Relaxed structures from a DFT study of these cases:
- (1-ethyl-1,4-cyclohexadiene)(ethylbenzene)ruthenium adsorbed on a full inhibitor layer of acetylacetone (enol) (bound by Hacac → C5H7O2* + ½ H2; 3.4 per nm²) on bare TiN(100)
- the reaction [C5H7O2]* + Ru(PhEt)(Et-chd) → [C5H7O2]Ru(PhEt)* + Et-chd (Ru(PhEt)(Et-chd) = (1-ethyl-1,4-cyclohexadiene)(ethylbenzene)ruthenium) at a full inhibitor layer of acetylacetone (enol) (bound by Hacac → C5H7O2* + ½ H2; 3.4 per nm²) on bare TiN(100)
- the reaction Ru(PhEt)(Et-chd) → Ru(PhEt)* + Et-chd* (Ru(PhEt)(Et-chd) = (1-ethyl-1,4-cyclohexadiene)(ethylbenzene)ruthenium) at a full inhibitor layer of acetylacetone (enol) (bound by Hacac → C5H7O2* + ½ H2; 3.4 per nm²) on bare TiN(100)
- (1-ethyl-1,4-cyclohexadiene)(ethylbenzene)ruthenium adsorbed on a full inhibitor layer of acetylacetone (enol) (bound by Hacac → C5H7O2* + ½ H2; 3.4 per nm²), less one molecule per cell, on bare TiN(100)
- the reaction [C5H7O2]* + Ru(PhEt)(Et-chd) → [C5H7O2]Ru(PhEt)* + Et-chd (Ru(PhEt)(Et-chd) = (1-ethyl-1,4-cyclohexadiene)(ethylbenzene)ruthenium) at a full inhibitor layer of acetylacetone (enol) (bound by Hacac → C5H7O2* + ½ H2; 3.4 per nm²), less one molecule per cell, on bare TiN(100)

They can include metastable forms and reference structures, such as a clean host or a free molecule. Learned potentials proposed many of the starting structures, and made any amorphous part.

A slab (C41H57N80O10RuTi80), relaxed in r2SCAN+rVV10 with the first 80 atoms held:
269
Lattice="13.3585 0 0 0 13.3585 0 0 0 30" pbc="T T F"
N 0 0 6
N 6.679 0 6
Ti 4.676 0.668 6
Ti 11.355 0.668 6
N 2.672 1.336 6
N 9.351 1.336 6
Ti 0.668 2.004 6
Ti 7.347 2.004 6
N 5.343 2.672 6
N 12.023 2.672 6
Ti 3.34 3.34 6
Ti 10.019 3.34 6
N 1.336 4.008 6
N 8.015 4.008 6
Ti 6.011 4.676 6
Ti 12.691 4.676 6
N 4.008 5.343 6
N 10.687 5.343 6
Ti 2.004 6.011 6
Ti 8.683 6.011 6
N 0 6.679 6
N 6.679 6.679 6
Ti 4.676 7.347 6
Ti 11.355 7.347 6
N 2.672 8.015 6
N 9.351 8.015 6
Ti 0.668 8.683 6
Ti 7.347 8.683 6
N 5.343 9.351 6
N 12.023 9.351 6
Ti 3.34 10.019 6
Ti 10.019 10.019 6
N 1.336 10.687 6
N 8.015 10.687 6
Ti 6.011 11.355 6
Ti 12.691 11.355 6
N 4.008 12.023 6
N 10.687 12.023 6
Ti 2.004 12.691 6
Ti 8.683 12.691 6
Ti 0 0 8.112
Ti 6.679 0 8.112
N 4.676 0.668 8.112
N 11.355 0.668 8.112
Ti 2.672 1.336 8.112
Ti 9.351 1.336 8.112
N 0.668 2.004 8.112
N 7.347 2.004 8.112
Ti 5.343 2.672 8.112
Ti 12.023 2.672 8.112
N 3.34 3.34 8.112
N 10.019 3.34 8.112
Ti 1.336 4.008 8.112
Ti 8.015 4.008 8.112
N 6.011 4.676 8.112
N 12.691 4.676 8.112
Ti 4.008 5.343 8.112
Ti 10.687 5.343 8.112
N 2.004 6.011 8.112
N 8.683 6.011 8.112
Ti 0 6.679 8.112
Ti 6.679 6.679 8.112
N 4.676 7.347 8.112
N 11.355 7.347 8.112
Ti 2.672 8.015 8.112
Ti 9.351 8.015 8.112
N 0.668 8.683 8.112
N 7.347 8.683 8.112
Ti 5.343 9.351 8.112
Ti 12.023 9.351 8.112
N 3.34 10.019 8.112
N 10.019 10.019 8.112
Ti 1.336 10.687 8.112
Ti 8.015 10.687 8.112
N 6.011 11.355 8.112
N 12.691 11.355 8.112
Ti 4.008 12.023 8.112
Ti 10.687 12.023 8.112
N 2.004 12.691 8.112
N 8.683 12.691 8.112
N 0.001 0.001 10.244
N 6.678 0.005 10.243
Ti 4.64 0.662 10.224
Ti 11.319 0.651 10.225
Ti 0.7 2.003 10.23
Ti 7.375 2.011 10.233
N 5.342 2.675 10.239
N 12.022 2.668 10.236
Ti 3.31 3.334 10.238
Ti 9.989 3.33 10.23
Ti 6.041 4.693 10.224
Ti 12.722 4.68 10.213
N 4.007 5.341 10.247
N 10.688 5.338 10.238
Ti 1.984 6.021 10.228
Ti 8.657 5.998 10.215
Ti 11.377 7.342 10.219
Ti 4.671 7.35 10.235
N 9.359 8.015 10.233
Ti 0.694 8.676 10.226
Ti 7.342 8.657 10.206
N 12.03 9.35 10.237
N 5.339 9.351 10.24
Ti 3.322 10.029 10.229
Ti 10.027 10.048 10.208
N 8.01 10.689 10.236
Ti 5.989 11.361 10.224
Ti 12.697 11.351 10.231
Ti 2.031 12.681 10.231
Ti 8.712 12.707 10.22
N 2.671 1.333 10.271
N 9.35 1.338 10.268
N 1.336 4.009 10.265
N 8.012 4.006 10.262
N 0 6.684 10.255
N 6.671 6.682 10.256
N 2.678 8.015 10.269
N 1.334 10.687 10.266
N 4.01 12.019 10.264
N 10.694 12.022 10.26
Ti 5.338 2.674 12.215
Ti 12.012 2.669 12.206
Ti 10.684 5.347 12.217
Ti 4.008 5.356 12.231
Ti 9.351 8.018 12.206
Ti 5.352 9.345 12.226
Ti 12.02 9.353 12.22
Ti 8.021 10.683 12.21
Ti 13.355 13.346 12.22
Ti 6.68 13.352 12.219
N 4.699 0.675 12.328
N 11.377 0.671 12.332
N 0.649 1.995 12.337
N 7.327 1.998 12.343
N 5.987 4.676 12.318
N 12.663 4.67 12.293
N 2.017 6.003 12.315
N 8.709 6.025 12.324
N 4.68 7.345 12.346
N 11.335 7.351 12.343
N 0.655 8.685 12.297
N 7.362 8.703 12.331
N 3.357 10.009 12.307
N 10.014 9.995 12.34
N 12.688 11.352 12.331
N 1.989 12.694 12.311
N 8.661 12.681 12.326
Ti 2.671 1.327 12.436
Ti 9.354 1.331 12.432
N 3.351 3.353 12.371
N 10.034 3.355 12.359
Ti 1.336 3.997 12.391
Ti 8.02 4.006 12.393
Ti 0.015 6.677 12.377
Ti 6.706 6.681 12.395
Ti 2.678 8.024 12.435
Ti 1.343 10.682 12.429
N 6.038 11.345 12.353
Ti 4.007 12.021 12.417
Ti 10.682 12.024 12.416
O 2.758 1.261 14.427
O 9.459 1.296 14.419
O 0.988 4.098 14.41
O 7.735 4.177 14.394
O 13.284 6.694 14.367
O 6.755 6.84 14.413
O 2.592 8.05 14.396
O 1.324 10.633 14.377
O 4.032 12.03 14.372
O 10.608 11.993 14.381
H 12.075 2.136 14.839
H 5.379 2.38 14.781
H 0.426 1.769 15.146
H 7.042 1.878 15.125
C 13.327 3.869 15.125
H 10.884 7.556 15.137
C 6.736 4.005 15.161
C 12.516 6.222 15.264
C 12.965 2.432 15.416
C 6.267 2.593 15.396
C 6.189 6.414 15.466
C 3.199 1.233 15.62
C 12.491 4.877 15.645
C 2.163 8.053 15.592
C 1.209 10.379 15.616
C 10.415 12.11 15.629
C 4.217 12.294 15.597
C 9.704 1.155 15.656
H 3.112 3.357 15.832
C 6.054 5.055 15.792
H 4.812 7.989 15.817
H 9.66 3.275 15.916
C 11.591 7.209 15.9
H 5.796 10.901 15.923
H 3.199 6.224 15.985
H 13.196 11.982 15.957
H 11.471 10.313 16.116
C 3.862 0.146 16.208
H 12.177 8.081 16.203
C 1.549 9.156 16.211
H 9.722 10.19 16.218
H 1.47 6.151 16.262
C 10.075 13.307 16.27
H 5.936 2.436 16.424
H 11.74 4.58 16.369
C 2.352 6.785 16.38
C 5.611 7.474 16.357
H 4.204 10.328 16.405
C 10.573 10.848 16.432
C 4.862 11.203 16.406
H 12.683 2.297 16.463
C 9.537 2.379 16.524
C 2.967 2.469 16.451
C 0.685 11.508 16.461
H 5.38 4.801 16.601
H 6.384 8.216 16.565
H 1.467 12.269 16.552
H 8.989 7.964 16.718
H 1.931 2.498 16.799
H 11.054 6.816 16.76
H 8.529 2.407 16.95
H 4.127 0.254 17.252
H 3.618 2.502 17.324
H 8.936 5.536 17.251
H 5.228 7.082 17.299
H 1.328 9.053 17.267
H 10.244 2.376 17.355
H 2.493 6.981 17.444
H 5.061 11.499 17.435
H 10.1 13.305 17.353
H 10.61 11.029 17.506
H 0.39 11.184 17.459
C 8.696 7.635 17.708
C 8.673 6.267 18.01
H 6.848 3.794 18.226
H 12.916 6.719 18.151
H 11.915 8.999 18.41
H 8.464 9.647 18.491
C 8.391 8.589 18.713
H 9.186 3.89 19.138
C 12.707 7.02 19.178
C 11.867 8.279 19.223
C 7.045 3.678 19.293
C 8.343 5.831 19.329
H 7.079 2.612 19.525
H 11.658 5.039 19.496
Ru 9.969 7.302 19.565
C 8.357 4.368 19.668
H 0.32 7.099 19.699
H 6.204 4.119 19.834
C 11.725 6.07 19.829
H 10.546 10.544 19.843
C 7.923 8.161 19.988
C 7.887 6.79 20.281
C 11.354 8.676 20.487
H 12.938 10.947 20.506
H 8.553 4.246 20.737
H 7.632 8.89 20.734
C 10.955 10.099 20.757
C 11.221 6.454 21.096
H 7.585 6.453 21.267
C 12.139 10.934 21.251
H 10.155 10.124 21.505
H 11.843 11.966 21.453
C 11.712 7.771 21.654
H 10.758 5.723 21.751
H 12.779 7.783 21.94
H 12.552 10.518 22.172
H 11.131 8.055 22.536

A slab (C41H57N80O10RuTi80), relaxed in r2SCAN+rVV10 with the first 80 atoms held:
269
Lattice="13.3585 0 0 0 13.3585 0 0 0 30" pbc="T T F"
N 0 0 6
N 6.679 0 6
Ti 4.676 0.668 6
Ti 11.355 0.668 6
N 2.672 1.336 6
N 9.351 1.336 6
Ti 0.668 2.004 6
Ti 7.347 2.004 6
N 5.343 2.672 6
N 12.023 2.672 6
Ti 3.34 3.34 6
Ti 10.019 3.34 6
N 1.336 4.008 6
N 8.015 4.008 6
Ti 6.011 4.676 6
Ti 12.691 4.676 6
N 4.008 5.343 6
N 10.687 5.343 6
Ti 2.004 6.011 6
Ti 8.683 6.011 6
N 0 6.679 6
N 6.679 6.679 6
Ti 4.676 7.347 6
Ti 11.355 7.347 6
N 2.672 8.015 6
N 9.351 8.015 6
Ti 0.668 8.683 6
Ti 7.347 8.683 6
N 5.343 9.351 6
N 12.023 9.351 6
Ti 3.34 10.019 6
Ti 10.019 10.019 6
N 1.336 10.687 6
N 8.015 10.687 6
Ti 6.011 11.355 6
Ti 12.691 11.355 6
N 4.008 12.023 6
N 10.687 12.023 6
Ti 2.004 12.691 6
Ti 8.683 12.691 6
Ti 0 0 8.112
Ti 6.679 0 8.112
N 4.676 0.668 8.112
N 11.355 0.668 8.112
Ti 2.672 1.336 8.112
Ti 9.351 1.336 8.112
N 0.668 2.004 8.112
N 7.347 2.004 8.112
Ti 5.343 2.672 8.112
Ti 12.023 2.672 8.112
N 3.34 3.34 8.112
N 10.019 3.34 8.112
Ti 1.336 4.008 8.112
Ti 8.015 4.008 8.112
N 6.011 4.676 8.112
N 12.691 4.676 8.112
Ti 4.008 5.343 8.112
Ti 10.687 5.343 8.112
N 2.004 6.011 8.112
N 8.683 6.011 8.112
Ti 0 6.679 8.112
Ti 6.679 6.679 8.112
N 4.676 7.347 8.112
N 11.355 7.347 8.112
Ti 2.672 8.015 8.112
Ti 9.351 8.015 8.112
N 0.668 8.683 8.112
N 7.347 8.683 8.112
Ti 5.343 9.351 8.112
Ti 12.023 9.351 8.112
N 3.34 10.019 8.112
N 10.019 10.019 8.112
Ti 1.336 10.687 8.112
Ti 8.015 10.687 8.112
N 6.011 11.355 8.112
N 12.691 11.355 8.112
Ti 4.008 12.023 8.112
Ti 10.687 12.023 8.112
N 2.004 12.691 8.112
N 8.683 12.691 8.112
N 0.001 0.001 10.243
N 6.678 0.005 10.243
Ti 4.64 0.663 10.224
Ti 11.32 0.652 10.225
Ti 0.7 2.003 10.229
Ti 7.376 2.011 10.234
N 5.342 2.675 10.239
N 12.022 2.668 10.236
Ti 3.311 3.335 10.237
Ti 9.989 3.33 10.229
Ti 6.04 4.693 10.224
Ti 12.722 4.68 10.213
N 4.007 5.341 10.248
N 10.688 5.338 10.238
Ti 1.984 6.022 10.23
Ti 8.657 5.998 10.214
Ti 11.377 7.342 10.218
Ti 4.671 7.35 10.236
N 9.359 8.015 10.233
Ti 0.695 8.676 10.228
Ti 7.342 8.658 10.206
N 5.339 9.352 10.24
N 12.031 9.35 10.237
Ti 3.322 10.029 10.23
Ti 10.027 10.048 10.209
N 8.01 10.69 10.237
Ti 5.989 11.362 10.224
Ti 12.697 11.351 10.232
Ti 2.032 12.681 10.231
Ti 8.712 12.707 10.22
N 2.672 1.334 10.271
N 9.351 1.338 10.268
N 1.336 4.009 10.264
N 8.012 4.006 10.262
N 0 6.684 10.256
N 6.671 6.682 10.255
N 2.678 8.015 10.271
N 1.334 10.687 10.266
N 4.01 12.019 10.264
N 10.695 12.022 10.26
Ti 5.338 2.675 12.215
Ti 12.011 2.668 12.206
Ti 10.683 5.346 12.216
Ti 4.007 5.356 12.232
Ti 9.351 8.018 12.206
Ti 5.353 9.346 12.225
Ti 12.02 9.353 12.22
Ti 8.021 10.683 12.21
Ti 13.355 13.347 12.22
Ti 6.68 13.353 12.219
N 4.699 0.676 12.328
N 11.377 0.67 12.332
N 0.648 1.994 12.335
N 7.327 1.998 12.344
N 5.987 4.677 12.319
N 12.662 4.669 12.292
N 2.016 6.004 12.32
N 8.709 6.025 12.322
N 4.68 7.346 12.348
N 11.334 7.351 12.342
N 0.656 8.684 12.302
N 7.363 8.704 12.329
N 3.358 10.01 12.306
N 10.014 9.996 12.34
N 12.689 11.352 12.333
N 1.99 12.694 12.31
N 8.662 12.681 12.326
Ti 2.671 1.328 12.436
Ti 9.355 1.331 12.431
N 3.351 3.354 12.369
N 10.034 3.355 12.358
Ti 1.335 3.996 12.387
Ti 8.021 4.006 12.393
Ti 0.013 6.677 12.378
Ti 6.707 6.68 12.392
Ti 2.68 8.024 12.439
Ti 1.345 10.682 12.428
N 6.039 11.345 12.354
Ti 4.009 12.023 12.419
Ti 10.683 12.023 12.417
O 2.758 1.269 14.423
O 9.462 1.3 14.419
O 0.983 4.083 14.408
O 7.735 4.179 14.393
O 13.262 6.68 14.369
O 6.775 6.839 14.405
O 2.6 8.061 14.404
O 1.331 10.641 14.379
O 4.027 12.037 14.372
O 10.601 11.993 14.38
H 12.059 2.122 14.833
H 5.381 2.401 14.781
H 0.413 1.748 15.12
H 7.035 1.887 15.144
C 13.32 3.85 15.122
C 6.743 4.015 15.171
H 10.865 7.527 15.151
C 12.505 6.202 15.272
C 12.956 2.411 15.403
C 6.263 2.608 15.407
C 6.215 6.428 15.468
C 3.188 1.237 15.62
C 12.485 4.854 15.647
C 2.091 8.028 15.571
C 1.168 10.365 15.606
C 10.374 12.097 15.624
C 4.178 12.286 15.604
C 9.688 1.148 15.658
H 1.868 5.925 15.669
H 3.18 3.362 15.835
C 6.079 5.074 15.809
H 4.808 7.975 15.811
H 9.616 3.266 15.924
C 11.573 7.18 15.913
H 13.147 11.961 15.941
H 5.74 10.886 15.968
H 11.404 10.288 16.13
C 3.825 0.139 16.216
H 12.153 8.052 16.224
C 1.463 9.123 16.187
H 9.652 10.171 16.152
C 2.228 6.73 16.314
C 5.644 7.506 16.34
C 10.032 13.29 16.269
C 2.969 2.48 16.444
H 5.919 2.454 16.431
H 11.735 4.552 16.369
H 4.129 10.306 16.374
C 10.494 10.822 16.414
C 4.787 11.179 16.419
H 12.685 2.267 16.451
C 9.526 2.368 16.534
H 3.28 6.526 16.52
H 6.4 8.279 16.481
C 0.629 11.486 16.453
H 5.411 4.83 16.627
H 1.408 12.248 16.561
H 1.919 2.555 16.741
H 8.96 7.917 16.738
H 11.036 6.776 16.769
H 8.532 2.376 16.993
H 1.184 8.995 17.227
H 4.072 0.239 17.265
H 10.26 2.376 17.342
H 3.58 2.486 17.346
H 8.93 5.492 17.289
H 1.678 6.728 17.254
H 5.315 7.148 17.315
H 0.32 11.153 17.445
H 10.037 13.278 17.353
H 10.486 10.987 17.491
H 4.945 11.456 17.46
C 8.656 7.591 17.725
C 8.645 6.225 18.037
H 6.83 3.748 18.247
H 12.846 6.716 18.209
H 11.834 8.991 18.437
H 8.385 9.605 18.491
C 8.322 8.548 18.72
H 9.16 3.859 19.18
C 12.642 7.029 19.234
C 7.018 3.633 19.316
C 11.79 8.281 19.26
C 8.299 5.794 19.354
H 7.057 2.567 19.549
H 11.617 5.04 19.578
Ru 9.903 7.287 19.6
C 8.323 4.333 19.7
H 0.256 7.123 19.75
H 10.437 10.537 19.841
H 6.17 4.068 19.85
C 11.669 6.077 19.896
C 7.841 8.123 19.991
C 7.82 6.753 20.294
C 11.266 8.69 20.516
H 12.816 10.989 20.508
H 7.531 8.853 20.727
H 8.509 4.217 20.772
C 10.847 10.111 20.763
C 11.152 6.474 21.153
H 7.508 6.419 21.277
C 12.016 10.97 21.251
H 11.703 11.999 21.442
H 10.042 10.136 21.506
C 11.625 7.804 21.697
H 10.694 5.747 21.816
H 12.689 7.832 21.991
H 12.434 10.57 22.178
H 11.035 8.093 22.57

A slab (C41H57N80O10RuTi80), relaxed in r2SCAN+rVV10 with the first 80 atoms held:
269
Lattice="13.3585 0 0 0 13.3585 0 0 0 30" pbc="T T F"
N 0 0 6
N 6.679 0 6
Ti 4.676 0.668 6
Ti 11.355 0.668 6
N 2.672 1.336 6
N 9.351 1.336 6
Ti 0.668 2.004 6
Ti 7.347 2.004 6
N 5.343 2.672 6
N 12.023 2.672 6
Ti 3.34 3.34 6
Ti 10.019 3.34 6
N 1.336 4.008 6
N 8.015 4.008 6
Ti 6.011 4.676 6
Ti 12.691 4.676 6
N 4.008 5.343 6
N 10.687 5.343 6
Ti 2.004 6.011 6
Ti 8.683 6.011 6
N 0 6.679 6
N 6.679 6.679 6
Ti 4.676 7.347 6
Ti 11.355 7.347 6
N 2.672 8.015 6
N 9.351 8.015 6
Ti 0.668 8.683 6
Ti 7.347 8.683 6
N 5.343 9.351 6
N 12.023 9.351 6
Ti 3.34 10.019 6
Ti 10.019 10.019 6
N 1.336 10.687 6
N 8.015 10.687 6
Ti 6.011 11.355 6
Ti 12.691 11.355 6
N 4.008 12.023 6
N 10.687 12.023 6
Ti 2.004 12.691 6
Ti 8.683 12.691 6
Ti 0 0 8.112
Ti 6.679 0 8.112
N 4.676 0.668 8.112
N 11.355 0.668 8.112
Ti 2.672 1.336 8.112
Ti 9.351 1.336 8.112
N 0.668 2.004 8.112
N 7.347 2.004 8.112
Ti 5.343 2.672 8.112
Ti 12.023 2.672 8.112
N 3.34 3.34 8.112
N 10.019 3.34 8.112
Ti 1.336 4.008 8.112
Ti 8.015 4.008 8.112
N 6.011 4.676 8.112
N 12.691 4.676 8.112
Ti 4.008 5.343 8.112
Ti 10.687 5.343 8.112
N 2.004 6.011 8.112
N 8.683 6.011 8.112
Ti 0 6.679 8.112
Ti 6.679 6.679 8.112
N 4.676 7.347 8.112
N 11.355 7.347 8.112
Ti 2.672 8.015 8.112
Ti 9.351 8.015 8.112
N 0.668 8.683 8.112
N 7.347 8.683 8.112
Ti 5.343 9.351 8.112
Ti 12.023 9.351 8.112
N 3.34 10.019 8.112
N 10.019 10.019 8.112
Ti 1.336 10.687 8.112
Ti 8.015 10.687 8.112
N 6.011 11.355 8.112
N 12.691 11.355 8.112
Ti 4.008 12.023 8.112
Ti 10.687 12.023 8.112
N 2.004 12.691 8.112
N 8.683 12.691 8.112
N 0.007 0.002 10.227
N 6.68 0.003 10.245
Ti 4.642 0.653 10.225
Ti 11.325 0.657 10.213
Ti 0.698 2.001 10.241
Ti 7.376 2.01 10.218
N 5.339 2.67 10.235
N 12.02 2.672 10.242
Ti 3.302 3.335 10.227
Ti 9.985 3.333 10.233
Ti 6.037 4.686 10.216
Ti 12.721 4.686 10.212
N 4.003 5.336 10.239
N 10.684 5.341 10.23
Ti 1.978 6.003 10.221
Ti 8.652 6.008 10.209
Ti 4.668 7.347 10.226
Ti 11.352 7.36 10.216
Ti 0.701 8.667 10.219
Ti 7.359 8.675 10.218
N 5.337 9.348 10.236
N 12.035 9.355 10.245
Ti 3.315 10.037 10.231
Ti 10.014 10.049 10.235
Ti 6.004 11.352 10.228
Ti 12.711 11.355 10.232
Ti 2.026 12.672 10.239
Ti 8.707 12.69 10.236
N 2.672 1.329 10.26
N 9.35 1.337 10.267
N 1.33 4.003 10.271
N 8.01 4.011 10.255
N 6.667 6.683 10.259
N 13.352 6.683 10.255
N 2.677 8.009 10.254
N 9.351 8.02 10.261
N 1.337 10.682 10.28
N 8.013 10.691 10.275
N 4.014 12.015 10.272
N 10.701 12.029 10.276
Ti 5.344 2.671 12.2
Ti 12.011 2.678 12.219
Ti 3.999 5.334 12.216
Ti 10.677 5.35 12.203
Ti 5.334 9.341 12.216
Ti 12.076 9.362 12.246
N 10.087 10.027 12.204
Ti 0.036 13.347 12.226
Ti 6.675 13.356 12.222
N 4.701 0.675 12.33
N 11.369 0.705 12.264
N 0.645 1.998 12.346
N 7.328 1.998 12.33
N 5.976 4.666 12.315
N 12.659 4.669 12.305
N 1.997 5.984 12.303
N 8.698 6.038 12.324
N 4.674 7.333 12.315
N 11.333 7.352 12.3
Ti 9.32 8.007 12.335
N 0.659 8.674 12.324
N 7.306 8.674 12.299
N 3.361 10.002 12.319
N 6.028 11.353 12.328
N 12.708 11.353 12.338
N 2 12.676 12.319
Ti 2.676 1.349 12.394
Ti 9.339 1.359 12.421
N 3.343 3.347 12.359
N 10.036 3.361 12.352
Ti 1.302 4.009 12.431
Ti 8.015 4.01 12.381
Ti 6.665 6.67 12.414
Ti 13.343 6.679 12.374
Ti 2.672 7.983 12.388
Ti 8.035 10.689 12.421
Ti 3.996 12.034 12.436
N 8.67 12.699 12.357
Ti 1.376 10.641 12.476
Ti 10.716 12.042 12.477
Ru 9.728 9.901 14.122
H 0.383 0.598 14.325
O 7.795 4.178 14.342
O 2.658 7.837 14.307
O 2.803 1.194 14.362
O 13.073 6.556 14.36
O 6.624 6.728 14.415
H 7.095 10.53 14.391
O 4.078 12.009 14.42
O 10.962 12.617 14.388
O 9.331 1.57 14.476
O 1.08 3.949 14.506
O 1.474 10.499 14.5
H 0.149 12.185 14.65
H 10.105 5.902 14.807
H 5.999 2.091 14.899
C 13.227 13.192 14.94
C 11.758 0.068 14.965
H 10.772 7.53 14.995
C 12.246 5.932 15.105
C 7.971 10.566 15.067
H 4.448 3.305 15.237
C 6.974 3.947 15.285
C 10.866 6.497 15.338
H 7.838 8.444 15.275
H 11.681 10.535 15.251
C 3.532 1.394 15.386
C 10.095 1.82 15.465
H 7.603 1.917 15.489
C 0.34 3.938 15.539
H 8.956 12.435 15.532
C 6.708 2.512 15.622
H 2.771 3.365 15.601
C 6.236 6.312 15.553
C 2.421 7.832 15.55
C 4.351 12.397 15.598
H 7.226 12.523 15.558
C 11.32 1.192 15.662
C 8.325 9.327 15.676
C 1.731 10.238 15.723
C 3.673 2.816 15.831
C 12.571 4.747 15.756
H 3.328 5.913 15.84
C 8.066 11.87 15.838
H 0.288 0.042 15.922
H 4.864 7.907 15.899
H 12.666 8.391 15.946
H 9.449 3.805 15.998
C 6.323 4.977 15.979
H 1.583 5.966 16.032
C 4.185 0.356 16.062
H 5.708 10.813 16.076
C 2.507 6.508 16.246
C 2.095 8.988 16.249
H 1.083 2.062 16.334
C 11.745 10.287 16.318
H 11.996 1.619 16.385
H 10.596 6.437 16.396
H 1.986 12.267 16.37
C 9.701 2.862 16.48
C 5.62 7.344 16.453
C 4.874 11.348 16.532
H 6.271 2.384 16.61
H 11.917 4.453 16.565
C 0.705 3.021 16.684
H 6.379 8.069 16.748
C 12.31 9.077 16.705
H 4.095 10.601 16.698
C 1.572 11.333 16.745
H 3.954 2.91 16.88
H 5.804 4.718 16.893
H 4.61 0.587 17.031
H 8.824 2.535 17.04
H 0.514 11.485 16.962
H 10.902 12.152 16.989
C 8.669 9.259 17.15
H 10.506 3.011 17.197
H 1.496 3.494 17.273
H 2.615 6.613 17.326
H 5.178 6.91 17.348
H 2.084 8.915 17.329
H 9.736 9.07 17.323
C 11.345 11.21 17.28
C 8.064 11.659 17.321
H 13.218 2.878 17.354
H 5.193 11.758 17.488
H 0.112 6.954 17.551
H 8.172 8.387 17.596
H 2.068 11.07 17.677
C 8.301 10.493 17.924
H 7.856 12.534 17.936
C 12.46 8.748 18.052
C 13.014 7.401 18.437
C 11.521 10.908 18.625
H 12.182 6.735 18.704
C 12.065 9.687 19.008
H 1.501 8.079 19.364
H 6.888 8.625 19.445
C 8.234 10.343 19.417
H 11.212 11.621 19.381
C 0.662 7.415 19.584
H 6.075 10.183 19.576
H 1.06 6.413 19.758
H 9.11 9.784 19.764
C 6.963 9.625 19.879
H 8.281 11.331 19.885
H 12.177 9.464 20.064
H 0.212 7.754 20.518
H 6.945 9.517 20.965
